Relaxed point defects in NSr2F2K (P-3m1)

Each is one defect in a periodic cell, named by the atoms that it adds and removes. Nearby atoms may have rearranged, and its site needn't be the most stable one. Unless it was free, the lattice is the bulk crystal's, which may come from another functional.

F in place of one Sr atom (F19K9N9Sr17, charge -2, atomic moments summing to 0.7 μB), loosely relaxed in r2SCAN:
54
Lattice="5.651 -3.2626 -9.1945 0 6.5252 -9.1945 5.651 3.2626 9.1945" pbc="T T T"
K 5.648 3.389 -13.99
F 7.524 2.196 -12.3
F 5.65 5.434 -12.134
Sr 5.719 1.079 -10.594
Sr 7.525 4.346 -10.578
Sr 3.757 4.378 -10.595
N 1.928 3.234 -9.179
N 5.631 3.258 -9.246
Sr 7.488 2.108 -7.857
Sr 1.82 5.547 -7.857
Sr 9.454 5.518 -7.857
Sr 3.838 2.175 -7.806
Sr 5.649 5.437 -7.847
F 5.655 1.659 -6.163
F 3.79 4.35 -6.163
F 7.505 4.378 -6.153
F 2.39 7.324 -6.153
F 8.924 7.329 -6.166
F 5.672 7.585 -6.16
F 5.639 -1.082 -6.088
K 3.867 -0.058 -4.776
K 7.42 -0.065 -4.799
K 9.396 3.279 -4.655
K 1.909 3.268 -4.625
K 5.671 3.375 -4.494
K 3.902 6.452 -4.491
K 7.448 6.458 -4.491
F 9.396 -1.085 -3.103
F 3.785 2.163 -3.109
F 7.556 2.173 -3.08
F 9.424 5.427 -3.08
F 5.72 5.401 -2.941
Sr 9.441 1.024 -1.413
Sr 5.617 1.076 -1.404
Sr 3.819 4.368 -1.401
Sr 7.515 4.365 -1.364
Sr 5.666 7.558 -1.404
Sr 1.778 1.144 -1.317
N 9.314 3.316 -0.188
N 2.018 3.388 -0.218
N 5.6 9.614 -0.231
N 7.517 0.006 -0.058
N 3.751 0.008 -0.032
N 5.701 3.243 0.005
N 3.772 6.527 -0.013
Sr 3.647 2.178 1.333
Sr 5.648 5.441 1.345
Sr 7.568 2.112 1.377
F 3.788 4.351 3.011
F 7.522 4.357 3.013
F 5.662 7.592 3.014
K 5.66 3.236 4.567
F 7.553 2.163 6.085
F 5.638 5.448 6.079

N in place of one F atom (F17K9N10Sr18, charge -2), loosely relaxed in r2SCAN:
54
Lattice="5.651 -3.2626 -9.1945 0 6.5252 -9.1945 5.651 3.2626 9.1945" pbc="T T T"
K 5.651 3.303 -13.793
F 5.652 -1.086 -12.255
N 5.652 5.438 -12.134
Sr 3.865 4.409 -10.661
Sr 7.446 4.405 -10.655
Sr 5.657 1.118 -10.559
N 3.784 -0.01 -9.216
N 5.65 3.231 -9.123
N 3.738 6.544 -9.12
N 7.564 6.545 -9.12
Sr 9.419 5.432 -7.851
Sr 5.654 -1.084 -7.827
Sr 3.767 2.178 -7.85
Sr 7.534 2.178 -7.849
Sr 1.892 5.433 -7.846
Sr 5.651 5.439 -7.844
F 5.646 1.139 -6.224
F 3.772 4.349 -6.123
F 7.534 4.351 -6.126
F 5.656 7.611 -6.123
K 3.8 -0.019 -4.597
K 7.5 -0.021 -4.6
K 5.655 3.218 -4.591
K 1.87 3.256 -4.623
K 9.432 3.256 -4.623
K 3.732 6.547 -4.592
K 7.579 6.548 -4.592
F 3.71 2.265 -3.052
F 1.931 5.344 -3.053
F 5.657 5.439 -3.089
F 7.6 2.26 -3.048
F 9.377 5.34 -3.049
Sr 5.653 0.977 -1.466
Sr 1.912 1.072 -1.372
Sr 9.392 1.068 -1.368
Sr 3.772 4.354 -1.367
Sr 7.529 4.352 -1.358
Sr 5.648 7.61 -1.36
N 0.005 0.018 -0.018
N 1.878 3.252 -0.02
N 5.646 3.292 0.014
N 3.792 6.507 0.016
N 7.511 6.513 0.011
Sr 7.529 2.178 1.344
Sr 3.774 2.169 1.352
Sr 5.66 5.437 1.357
F 1.928 1.062 2.972
F 9.378 1.064 2.964
F 3.8 4.374 3.03
F 7.501 4.37 3.036
F 5.649 7.573 3.032
K 5.649 3.28 4.57
F 3.874 2.184 6.142
F 7.425 2.183 6.141

N in place of one F atom (F17K9N10Sr18, charge -1, atomic moments summing to 0.7 μB), loosely relaxed in r2SCAN:
54
Lattice="5.651 -3.2626 -9.1945 0 6.5252 -9.1945 5.651 3.2626 9.1945" pbc="T T T"
K 5.669 3.239 -13.815
F 5.65 -1.084 -12.257
N 5.694 5.411 -12.2
Sr 5.64 1.105 -10.576
Sr 3.804 4.374 -10.608
Sr 7.468 4.39 -10.646
N 3.769 0.002 -9.2
N 7.523 0.003 -9.206
N 5.644 3.254 -9.158
Sr 5.648 -1.086 -7.82
Sr 3.763 2.182 -7.828
Sr 7.527 2.187 -7.842
Sr 1.886 5.436 -7.835
Sr 5.639 5.445 -7.821
Sr 9.405 5.441 -7.841
F 5.654 1.109 -6.183
F 1.901 1.079 -6.145
F 3.763 4.355 -6.121
F 7.533 4.351 -6.137
K 3.842 -0.043 -4.563
K 7.561 -0.004 -4.619
K 1.88 3.238 -4.617
K 5.654 3.236 -4.594
K 9.424 3.26 -4.613
K 3.729 6.549 -4.581
K 7.56 6.539 -4.593
F 3.74 2.207 -3.056
F 7.578 2.235 -3.052
F 1.909 5.352 -3.055
F 5.652 5.438 -3.082
F 9.39 5.373 -3.056
Sr 5.648 1.043 -1.416
Sr 1.889 1.085 -1.377
Sr 9.4 1.09 -1.379
Sr 3.754 4.348 -1.392
Sr 7.535 4.354 -1.383
Sr 5.649 7.626 -1.392
N 3.746 0.016 0.041
N 7.539 0.013 0.038
N 11.296 0.009 -0.011
N 5.649 3.289 -0.002
N 3.761 6.53 -0.038
N 7.509 6.516 -0.003
Sr 3.767 2.177 1.362
Sr 7.531 2.177 1.37
Sr 5.639 5.447 1.362
F 1.909 1.071 2.985
F 9.403 1.072 3.014
F 3.799 4.376 3.029
F 5.646 7.572 3.028
F 5.645 1.089 3.07
K 5.671 3.28 4.576
F 3.857 2.2 6.141
F 7.493 2.188 6.138

N in place of one K atom (F18K8N10Sr18, charge -2), loosely relaxed in r2SCAN:
54
Lattice="5.651 -3.2626 -9.1945 0 6.5252 -9.1945 5.651 3.2626 9.1945" pbc="T T T"
N 5.618 2.148 -14.891
F 5.651 -1.09 -12.211
F 1.886 5.435 -12.236
F 9.403 5.439 -12.239
Sr 5.642 1.119 -10.557
Sr 3.76 4.332 -10.537
Sr 7.517 4.327 -10.54
N 7.522 -0.006 -9.186
N 3.753 6.519 -9.166
N 7.526 6.521 -9.166
N 5.64 3.266 -9.131
Sr 5.637 -1.162 -7.769
Sr 3.74 2.16 -7.8
Sr 7.533 2.157 -7.803
Sr 5.636 5.437 -7.786
Sr 1.765 5.436 -7.718
Sr 9.506 5.43 -7.734
F 1.877 1.093 -6.123
F 5.643 1.111 -6.118
F 9.409 1.09 -6.132
F 3.786 4.334 -6.131
F 7.498 4.333 -6.141
F 5.643 7.603 -6.102
K 3.791 -0.007 -4.558
K 7.498 -0.014 -4.568
K 5.647 3.284 -4.567
K 1.768 3.486 -4.558
K 9.531 3.481 -4.572
K 3.569 6.534 -4.618
K 7.737 6.529 -4.622
F 3.735 2.203 -3.064
F 7.553 2.191 -3.06
F 5.645 5.484 -3.097
F 5.651 -0.954 -2.93
F 2.035 5.43 -2.808
F 9.257 5.421 -2.804
Sr 5.639 1.046 -1.353
Sr 1.873 1.076 -1.356
Sr 9.409 1.072 -1.355
Sr 3.742 4.327 -1.38
Sr 7.537 4.324 -1.379
Sr 5.642 7.578 -1.359
N 5.642 3.218 -0.059
N 9.416 3.257 0.006
N 3.761 6.494 0.008
N 7.524 6.498 0.003
Sr 5.644 5.314 1.294
Sr 3.766 2.152 1.352
Sr 7.52 2.158 1.355
F 5.674 7.116 2.806
F 2.041 1.335 2.921
F 9.251 1.351 2.928
K 5.645 3.278 4.607
N 5.646 3.263 9.118

N in place of one K atom (F18K8N10Sr18, charge -4), loosely relaxed in r2SCAN:
54
Lattice="5.651 -3.2626 -9.1945 0 6.5252 -9.1945 5.651 3.2626 9.1945" pbc="T T T"
N 5.597 1.355 -15.508
K 5.442 3.319 -13.774
F 7.472 2.271 -12.172
F 9.267 5.409 -12.249
F 3.719 2.2 -12.082
F 5.573 -0.948 -11.935
Sr 5.565 1.188 -10.585
Sr 3.678 4.434 -10.548
Sr 7.462 4.457 -10.539
N 7.442 0.086 -9.225
N 9.295 3.336 -9.25
N 5.574 3.372 -9.205
Sr 5.581 -1.027 -7.844
Sr 3.694 2.28 -7.841
Sr 7.437 2.281 -7.849
Sr 5.589 5.552 -7.827
Sr 1.717 5.504 -7.75
Sr 9.406 5.514 -7.7
F 3.744 -1.93 -6.258
F 2.288 0.985 -6.267
F 8.831 1.008 -6.305
F 7.376 4.334 -6.276
F 3.806 4.396 -6.165
F 7.485 -1.991 -6.137
F 5.575 1.189 -6.118
K 9.436 3.303 -4.65
K 1.669 3.232 -4.639
K 5.646 3.43 -4.587
K 3.595 6.497 -4.63
K 3.775 0.02 -4.525
K 7.408 0.07 -4.518
F 3.776 2.269 -3.075
F 5.606 -0.994 -2.987
F 7.424 2.262 -3.05
F 5.436 5.525 -2.976
F 1.985 -0.941 -2.885
Sr 1.816 1.178 -1.369
Sr 5.578 1.206 -1.357
Sr 9.344 1.181 -1.374
Sr 7.453 4.473 -1.368
Sr 3.702 4.45 -1.337
Sr 5.57 7.664 -1.283
N 11.226 0.136 -0.12
N 3.742 0.123 -0.028
N 7.429 0.119 -0.041
N 5.579 3.339 -0.015
N 9.348 3.345 -0.017
N 7.498 6.589 -0.05
Sr 3.682 2.293 1.37
Sr 7.48 2.284 1.366
Sr 5.563 5.662 1.552
F 5.393 1.072 2.934
F 5.533 4.892 3.822
K 5.721 2.766 4.773

N in place of one K atom (F18K8N10Sr18, charge -3, atomic moments summing to 0.7 μB), loosely relaxed in r2SCAN:
54
Lattice="5.651 -3.2626 -9.1945 0 6.5252 -9.1945 5.651 3.2626 9.1945" pbc="T T T"
N 5.59 1.337 -15.453
K 5.456 3.374 -13.74
F 7.471 2.281 -12.209
F 3.74 2.202 -12.102
F 5.585 -1.004 -11.941
Sr 5.566 1.166 -10.591
Sr 3.676 4.416 -10.569
Sr 7.459 4.434 -10.554
N 9.311 3.336 -9.258
N 7.446 0.08 -9.227
N 5.574 3.35 -9.202
Sr 5.581 -1.012 -7.831
Sr 3.694 2.25 -7.83
Sr 7.454 2.259 -7.837
Sr 1.769 5.505 -7.784
Sr 5.597 5.529 -7.8
Sr 9.364 5.519 -7.757
F 3.774 -1.977 -6.257
F 8.87 0.967 -6.275
F 7.385 4.317 -6.269
F 2.222 0.974 -6.236
F 3.768 4.398 -6.152
F 7.459 -2.045 -6.125
F 5.566 1.16 -6.117
K 1.748 3.3 -4.616
K 5.63 3.398 -4.591
K 9.329 3.389 -4.636
K 3.675 6.543 -4.618
K 3.744 -0.009 -4.522
K 7.407 0.045 -4.509
F 3.75 2.243 -3.065
F 9.328 -1.074 -3.049
F 5.592 -0.997 -2.97
F 7.427 2.241 -3.031
F 5.459 5.48 -2.972
F 1.899 -0.94 -2.894
Sr 1.816 1.174 -1.358
Sr 9.354 1.179 -1.371
Sr 3.704 4.428 -1.36
Sr 7.458 4.463 -1.387
Sr 5.583 7.659 -1.355
Sr 5.569 1.184 -1.341
N 3.716 0.072 0.003
N 7.445 0.085 -0.021
N 11.226 0.083 -0.034
N 5.587 3.334 0.003
N 9.344 3.335 -0.019
N 7.493 6.593 -0.035
Sr 3.676 2.275 1.372
Sr 7.485 2.258 1.391
Sr 5.564 5.613 1.445
F 5.431 1.129 2.935
F 5.511 5.19 3.773
K 5.705 3.007 4.673

N in place of one Sr atom (F18K9N10Sr17, charge +1), relaxed in r2SCAN:
54
Lattice="5.651 -3.2626 -9.1945 0 6.5252 -9.1945 5.651 3.2626 9.1945" pbc="T T T"
K 5.654 3.316 -13.815
F 5.67 5.448 -12.208
F 3.782 2.097 -12.121
Sr 3.77 4.357 -10.553
Sr 5.795 0.972 -10.503
Sr 7.506 4.257 -10.548
N 4.194 -0.664 -9.232
N 5.611 3.178 -9.166
N 1.916 3.281 -9.139
N 9.504 3.403 -9.142
Sr 7.541 2.13 -7.785
Sr 5.656 5.444 -7.843
Sr 9.339 5.577 -7.756
Sr 3.852 2.227 -7.696
Sr 1.945 5.511 -7.714
F 1.981 1.092 -6.193
F 0.045 4.436 -6.191
F 3.756 4.356 -6.213
F 7.515 4.462 -6.177
F 5.738 7.545 -6.188
F 5.62 1.415 -6.056
F 2.151 7.429 -6.062
F 9.17 7.477 -5.886
K 7.374 -0.092 -4.841
K 9.443 3.34 -4.665
K 3.815 -0.02 -4.624
K 1.912 3.285 -4.589
K 5.664 3.409 -4.518
K 3.898 6.471 -4.519
K 7.479 6.506 -4.42
F 0.025 2.195 -3.149
F 7.533 2.27 -3.081
F 3.853 8.647 -3.078
F 3.786 2.205 -3.022
F 1.923 5.438 -3.016
F 1.831 -1.026 -2.924
F 5.76 5.513 -2.82
Sr 9.14 0.921 -1.778
Sr 5.568 1.118 -1.358
Sr 3.894 4.434 -1.355
Sr 1.88 1.269 -1.332
Sr 7.549 4.392 -1.319
Sr 5.671 7.672 -1.281
N 7.499 -0.023 -0.118
N 10.988 0.545 -0.066
N 2.142 3.409 -0.124
N 3.682 0.011 0.023
N 5.841 3.269 0.051
N 10.204 1.451 0.542
Sr 7.649 2.025 1.422
Sr 3.74 2.205 1.403
Sr 5.684 5.457 1.434
F 3.763 4.345 3.064
K 5.737 3.245 4.527

N in place of one Sr atom (F18K9N10Sr17, charge +3), loosely relaxed in r2SCAN:
54
Lattice="5.651 -3.2626 -9.1945 0 6.5252 -9.1945 5.651 3.2626 9.1945" pbc="T T T"
F 5.649 1.172 -15.441
K 5.654 3.372 -13.933
F 5.649 -1.094 -12.22
F 5.653 5.436 -12.209
Sr 5.659 1.195 -10.702
Sr 3.761 4.348 -10.574
Sr 7.546 4.358 -10.568
N 5.654 3.219 -9.224
N 5.686 -2.43 -9.004
N 5.68 -1.062 -8.971
N 4.498 -0.371 -9.012
N 6.88 -0.373 -9.043
Sr 3.877 2.163 -7.769
Sr 7.421 2.165 -7.761
Sr 5.646 5.433 -7.84
Sr 1.932 5.526 -7.763
Sr 9.351 5.518 -7.745
F 3.774 4.352 -6.251
F 1.961 1.039 -6.244
F 9.34 1.04 -6.244
F 7.526 4.353 -6.241
F 5.651 1.425 -6.062
F 2.18 7.44 -6.061
F 9.118 7.437 -6.054
K 3.863 -0.057 -4.734
K 7.444 -0.054 -4.727
K 1.882 3.258 -4.662
K 9.42 3.254 -4.655
K 5.652 3.36 -4.484
K 3.857 6.471 -4.486
K 7.44 6.466 -4.482
F 3.703 2.258 -2.939
F 7.616 2.25 -2.925
F 1.931 5.341 -2.944
F 9.375 5.332 -2.94
F 3.881 8.728 -2.928
F 7.419 8.713 -2.936
F 5.639 5.422 -2.782
Sr 1.973 1.037 -1.502
Sr 9.354 1.043 -1.466
Sr 5.654 1.085 -1.376
Sr 5.643 7.522 -1.353
Sr 3.803 4.365 -1.325
Sr 7.467 4.379 -1.346
N 3.726 0.022 -0.023
N 7.585 0.032 -0.016
N 5.652 3.271 0.008
N 3.781 6.513 0.011
N 7.515 6.512 0.002
Sr 3.699 2.082 1.437
Sr 7.574 2.076 1.455
Sr 5.648 5.428 1.459
F 5.65 1.073 2.954
K 5.648 3.265 4.536

N in place of one Sr atom (F18K9N10Sr17, charge -1, atomic moments summing to 1.2 μB), loosely relaxed in r2SCAN:
54
Lattice="5.651 -3.2626 -9.1945 0 6.5252 -9.1945 5.651 3.2626 9.1945" pbc="T T T"
K 5.632 3.353 -13.932
F 3.751 2.254 -12.259
F 7.537 2.301 -12.273
F 5.674 -1.016 -12.236
Sr 3.764 4.357 -10.559
Sr 5.648 0.989 -10.469
Sr 7.503 4.34 -10.52
N 5.642 3.275 -9.152
N 9.393 3.303 -9.108
N 1.844 3.366 -9.143
N 7.52 6.535 -9.133
N 10.932 6.326 -8.742
Sr 7.468 2.029 -7.829
Sr 3.79 2.119 -7.823
Sr 1.951 5.537 -7.797
Sr 5.594 5.456 -7.804
Sr 9.134 5.327 -7.585
F 1.901 1.145 -6.108
F 9.408 1.102 -6.104
F 5.681 1.388 -6.05
F 11.251 4.301 -6.06
F 3.728 4.474 -6.143
F 2.096 7.539 -6.088
F 7.448 4.386 -6.018
F 9.146 7.504 -6.037
K 3.897 -0.032 -4.752
K 7.491 -0.018 -4.656
K 1.9 3.357 -4.572
K 9.387 3.273 -4.5
K 5.647 3.388 -4.518
K 3.813 6.602 -4.529
K 7.444 6.582 -4.483
F 2.022 -1.004 -3.095
F 3.869 2.19 -3.147
F 5.677 -1.074 -3.037
F 9.435 -1.022 -2.968
F 7.54 2.134 -3.004
F 5.626 5.574 -2.959
Sr 2.18 1.286 -1.543
Sr 7.502 4.41 -1.353
Sr 3.833 4.459 -1.364
Sr 5.732 1.137 -1.323
Sr 5.592 7.582 -1.294
Sr 9.413 1.184 -1.217
N 0.41 0.17 -0.462
N 2.075 3.37 -0.207
N 9.25 3.373 -0.116
N 3.801 0.037 -0.01
N 5.661 3.302 0.038
Sr 3.697 2.237 1.354
Sr 7.605 2.223 1.417
Sr 5.645 5.47 1.434
F 5.638 1.14 3.069
K 5.679 3.299 4.667

N in place of one Sr atom (F18K9N10Sr17, charge -3), loosely relaxed in r2SCAN:
54
Lattice="5.651 -3.2626 -9.1945 0 6.5252 -9.1945 5.651 3.2626 9.1945" pbc="T T T"
K 5.708 3.3 -13.855
F 3.769 2.289 -12.327
F 5.697 5.42 -12.263
F 5.677 -1.087 -12.184
Sr 3.775 4.301 -10.542
Sr 7.583 4.334 -10.522
Sr 5.642 0.916 -10.304
N 5.693 3.252 -9.172
N 9.433 3.268 -9.151
N 3.829 6.504 -9.181
N 7.559 6.514 -9.17
N 4.307 -0.312 -8.53
Sr 3.791 2.077 -7.829
Sr 7.524 2.063 -7.82
Sr 5.683 5.418 -7.819
Sr 1.878 5.472 -7.85
Sr 9.523 5.537 -7.83
F 1.865 1.115 -6.107
F 0.041 4.318 -6.09
F 3.775 4.32 -6.112
F 7.541 4.347 -6.096
F 2.106 7.5 -6.062
F 5.811 1.371 -5.999
F 9.267 7.335 -5.993
K 3.945 -0.099 -4.881
K 7.531 -0.049 -4.666
K 3.843 6.503 -4.606
K 7.469 6.508 -4.553
K 1.918 3.257 -4.524
K 5.653 3.332 -4.544
K 9.412 3.288 -4.509
F 2.003 -1.069 -3.14
F 3.823 2.075 -3.141
F 7.477 2.117 -3.126
F 1.953 5.49 -3.098
F 5.624 5.459 -3.09
F 3.771 8.659 -3.095
Sr 7.429 4.423 -1.461
Sr 5.697 1.119 -1.356
Sr 3.814 4.382 -1.394
Sr 5.646 7.575 -1.405
Sr 1.876 1.104 -1.26
Sr 9.548 1.185 -1.135
N 2.135 3.33 -0.153
N 9.031 3.487 -0.244
N 5.738 9.553 -0.152
N 5.627 3.273 -0.001
N 7.513 6.557 -0.003
Sr 3.734 2.191 1.346
Sr 7.637 2.22 1.367
Sr 5.672 5.432 1.352
F 5.689 1.125 3.065
F 3.819 4.358 3.106
K 5.687 3.266 4.666

N in place of one Sr atom (F18K9N10Sr17, charge +2, atomic moments summing to 0.7 μB), loosely relaxed in r2SCAN:
54
Lattice="5.651 -3.2626 -9.1945 0 6.5252 -9.1945 5.651 3.2626 9.1945" pbc="T T T"
K 5.648 3.337 -13.873
F 7.52 2.178 -12.21
F 5.657 5.438 -12.197
F 3.78 2.088 -12.134
Sr 7.506 4.273 -10.557
Sr 3.767 4.353 -10.566
Sr 5.802 1.046 -10.529
N 5.616 3.191 -9.163
N 1.896 3.266 -9.179
N 3.696 6.531 -9.169
N 5.405 -2.664 -9.077
N 4.215 -0.584 -9.028
N 5.072 -1.478 -8.718
Sr 7.528 2.1 -7.801
Sr 5.635 5.433 -7.826
Sr 3.838 2.225 -7.711
Sr 1.956 5.483 -7.722
Sr 9.294 5.451 -7.728
F 1.943 1.07 -6.204
F 3.732 4.332 -6.207
F 0.019 4.411 -6.2
F 7.54 4.413 -6.184
F 5.713 7.589 -6.187
F 5.634 1.404 -6.095
F 2.145 7.441 -6.099
F 9.191 7.478 -6.097
K 7.397 -0.081 -4.798
K 3.835 -0.042 -4.685
K 1.863 3.252 -4.56
K 9.437 3.285 -4.625
K 5.669 3.369 -4.521
K 3.864 6.493 -4.523
K 7.532 6.528 -4.491
F 3.767 2.162 -3.02
F 7.551 2.202 -3.032
F 3.799 8.698 -3.024
F 1.816 -1.03 -2.943
F 11.237 2.14 -2.94
F 5.766 5.523 -2.873
Sr 9.158 0.939 -1.625
Sr 5.582 1.105 -1.365
Sr 1.94 1.231 -1.355
Sr 3.865 4.414 -1.382
Sr 7.507 4.414 -1.38
Sr 5.687 7.593 -1.352
N 2.103 3.381 -0.182
N 7.536 -0.006 -0.047
N 5.819 3.279 0.009
N 3.858 6.659 0.01
Sr 3.701 2.202 1.395
Sr 5.673 5.454 1.422
Sr 7.491 2.056 1.455
F 3.76 4.343 3.023
K 5.677 3.266 4.57

N in place of one Sr atom (F18K9N10Sr17, charge +4, atomic moments summing to 0.7 μB), loosely relaxed in r2SCAN:
54
Lattice="5.651 -3.2626 -9.1945 0 6.5252 -9.1945 5.651 3.2626 9.1945" pbc="T T T"
K 5.653 3.389 -13.956
F 5.652 -1.09 -12.154
F 5.651 5.436 -12.202
Sr 5.654 1.217 -10.743
Sr 3.767 4.348 -10.586
Sr 7.544 4.347 -10.593
N 5.66 3.184 -9.235
N 4.49 -0.412 -8.951
N 6.81 -0.416 -8.958
N 5.653 -2.419 -8.95
N 5.646 -1.082 -8.91
Sr 5.645 5.435 -7.855
Sr 3.861 2.208 -7.738
Sr 7.449 2.209 -7.73
Sr 1.964 5.492 -7.732
Sr 9.343 5.491 -7.73
F 1.965 1.041 -6.257
F 0.004 4.439 -6.256
F 3.784 4.356 -6.258
F 7.518 4.358 -6.26
F 5.652 1.435 -6.083
F 2.19 7.435 -6.083
F 9.116 7.436 -6.082
K 3.878 -0.064 -4.758
K 7.428 -0.064 -4.755
K 1.88 3.257 -4.663
K 9.425 3.259 -4.662
K 5.653 3.356 -4.483
K 3.854 6.475 -4.484
K 7.453 6.476 -4.483
F 3.683 2.259 -2.921
F 7.623 2.254 -2.923
F 1.917 5.321 -2.924
F 9.389 5.322 -2.923
F 3.884 8.734 -2.924
F 7.418 8.73 -2.92
F 5.653 5.435 -2.79
Sr 1.996 1.023 -1.548
Sr 9.306 1.02 -1.539
Sr 5.655 1.09 -1.394
Sr 3.85 4.396 -1.351
Sr 7.458 4.392 -1.353
Sr 5.65 7.515 -1.353
N 3.701 0.041 -0.041
N 7.603 0.032 -0.036
N 5.653 3.269 0.005
N 3.775 6.52 0.008
N 7.528 6.518 0.002
Sr 3.757 2.079 1.465
Sr 7.551 2.077 1.46
Sr 5.651 5.436 1.465
F 5.654 1.067 2.934
F 3.692 4.303 2.941
K 5.655 3.267 4.531

N in place of one Sr atom (F18K9N10Sr17, charge -2, atomic moments summing to 0.6 μB), loosely relaxed in r2SCAN:
54
Lattice="5.651 -3.2626 -9.1945 0 6.5252 -9.1945 5.651 3.2626 9.1945" pbc="T T T"
K 5.63 3.331 -13.945
F 5.687 -0.943 -12.286
F 3.747 2.253 -12.266
F 7.543 2.308 -12.279
F 5.684 5.432 -12.251
Sr 5.642 0.974 -10.458
Sr 3.75 4.375 -10.547
Sr 7.508 4.354 -10.498
N 1.851 3.339 -9.155
N 5.634 3.267 -9.163
N 9.379 3.269 -9.115
N 7.478 6.53 -9.112
N 10.901 6.263 -8.776
Sr 1.865 5.606 -7.873
Sr 7.472 2.042 -7.831
Sr 3.772 2.145 -7.823
Sr 5.585 5.464 -7.806
Sr 9.175 5.334 -7.598
F 1.896 1.14 -6.093
F 9.414 1.091 -6.091
F 3.756 4.467 -6.124
F 2.086 7.553 -6.082
F 5.689 1.392 -6.044
F 11.229 4.248 -6.01
F 7.449 4.383 -6.009
F 9.149 7.519 -6.019
K 3.907 -0.022 -4.756
K 7.495 -0.01 -4.648
K 1.916 3.369 -4.589
K 9.357 3.259 -4.486
K 5.634 3.398 -4.521
K 3.806 6.599 -4.54
K 7.443 6.571 -4.491
F 3.855 2.191 -3.164
F 2.06 -1.018 -3.131
F 9.404 -1.035 -2.982
F 7.475 2.163 -3.04
F 5.62 5.576 -2.968
Sr 2.155 1.26 -1.531
Sr 7.514 4.397 -1.352
Sr 3.833 4.451 -1.365
Sr 5.746 1.141 -1.318
Sr 5.594 7.61 -1.286
Sr 9.517 1.119 -1.128
N 0.458 0.145 -0.481
N 2.077 3.38 -0.193
N 9.257 3.38 -0.086
N 3.859 0.056 -0.03
N 5.668 3.316 0.049
Sr 3.704 2.224 1.337
Sr 7.605 2.207 1.412
Sr 5.65 5.488 1.43
F 5.632 1.171 3.104
K 5.68 3.322 4.712

K in place of one F atom (F17K10N9Sr18, charge +2), loosely relaxed in r2SCAN:
54
Lattice="5.651 -3.2626 -9.1945 0 6.5252 -9.1945 5.651 3.2626 9.1945" pbc="T T T"
K 5.651 3.061 -13.92
K 5.642 5.441 -11.737
Sr 5.654 1.075 -10.613
Sr 3.457 4.168 -10.484
Sr 7.839 4.177 -10.493
N 5.65 3.309 -9.409
Sr 5.644 5.432 -8.008
Sr 5.652 -1.087 -7.856
Sr 3.789 2.158 -7.816
Sr 7.51 2.16 -7.816
Sr 1.888 5.462 -7.818
Sr 9.421 5.461 -7.823
F 3.762 4.346 -6.23
F 7.535 4.351 -6.235
F 3.788 -2.164 -6.111
F 7.508 -2.164 -6.111
F 5.65 1.062 -6.11
K 3.594 0.099 -4.729
K 7.708 0.097 -4.728
K 1.911 3.279 -4.6
K 5.654 3.329 -4.645
K 9.387 3.28 -4.603
K 3.824 6.492 -4.647
K 7.479 6.491 -4.643
F 3.829 2.178 -3.073
F 7.479 2.177 -3.074
F 1.921 5.484 -3.07
F 9.388 5.483 -3.069
F 3.743 8.645 -3.073
F 7.563 8.647 -3.069
F 5.65 5.438 -2.98
Sr 1.875 1.094 -1.421
Sr 9.425 1.088 -1.412
Sr 5.655 1.446 -1.295
Sr 3.779 4.358 -1.326
Sr 7.514 4.358 -1.321
Sr 5.645 7.595 -1.322
N 3.809 -0.023 -0.219
N 7.486 -0.025 -0.206
N 1.903 3.27 0.004
N 9.403 3.273 0
N 5.656 9.768 0.004
N 5.651 3.31 0.102
N 3.804 6.501 0.101
N 7.49 6.497 0.1
Sr 3.744 2.158 1.379
Sr 7.562 2.169 1.379
Sr 5.643 5.437 1.475
F 5.651 1.089 2.962
F 3.794 4.366 3.001
F 7.504 4.367 3.002
F 5.65 7.579 2.999
K 5.651 3.226 4.592
F 5.648 5.435 6.104

K in place of one F atom (F17K10N9Sr18, charge -2, atomic moments summing to 1.1 μB), loosely relaxed in r2SCAN:
54
Lattice="5.651 -3.2626 -9.1945 0 6.5252 -9.1945 5.651 3.2626 9.1945" pbc="T T T"
N 5.648 3.251 -18.314
K 5.654 3.151 -13.992
F 5.654 -1.088 -12.241
K 5.671 5.431 -11.601
Sr 5.659 1.07 -10.577
Sr 3.478 4.178 -10.524
Sr 7.834 4.177 -10.517
N 5.653 3.288 -9.328
N 3.758 0.003 -9.13
N 7.546 0.006 -9.12
Sr 5.649 5.442 -7.955
Sr 5.646 -1.085 -7.78
Sr 3.79 2.178 -7.805
Sr 7.512 2.18 -7.798
Sr 1.901 5.453 -7.799
Sr 9.402 5.452 -7.796
F 5.645 1.294 -6.374
F 2.057 7.511 -6.377
F 9.233 7.513 -6.374
F 3.77 4.352 -6.195
F 7.52 4.354 -6.195
K 7.619 0.049 -4.805
K 3.642 0.068 -4.789
K 1.891 3.262 -4.617
K 9.411 3.265 -4.613
K 5.647 3.247 -4.538
K 3.743 6.538 -4.53
K 7.543 6.531 -4.541
F 3.629 2.405 -2.895
F 7.665 2.403 -2.904
F 2.017 5.171 -2.892
F 9.29 5.214 -2.904
F 5.65 5.438 -2.908
F 4.062 8.714 -2.89
F 7.274 8.702 -2.901
Sr 1.868 1.095 -1.378
Sr 9.44 1.091 -1.386
Sr 5.655 1.429 -1.327
Sr 3.77 4.35 -1.288
Sr 7.536 4.35 -1.288
Sr 5.655 7.612 -1.286
N 3.79 -0.015 -0.141
N 7.517 -0.015 -0.137
N 5.65 3.314 0.114
N 3.819 6.496 0.116
N 7.495 6.501 0.113
Sr 3.762 2.148 1.396
Sr 7.538 2.15 1.388
Sr 5.649 5.439 1.464
F 5.649 1.081 3.001
F 3.843 4.389 2.979
F 7.454 4.395 2.96
F 5.657 7.522 2.98
K 5.651 3.256 4.578
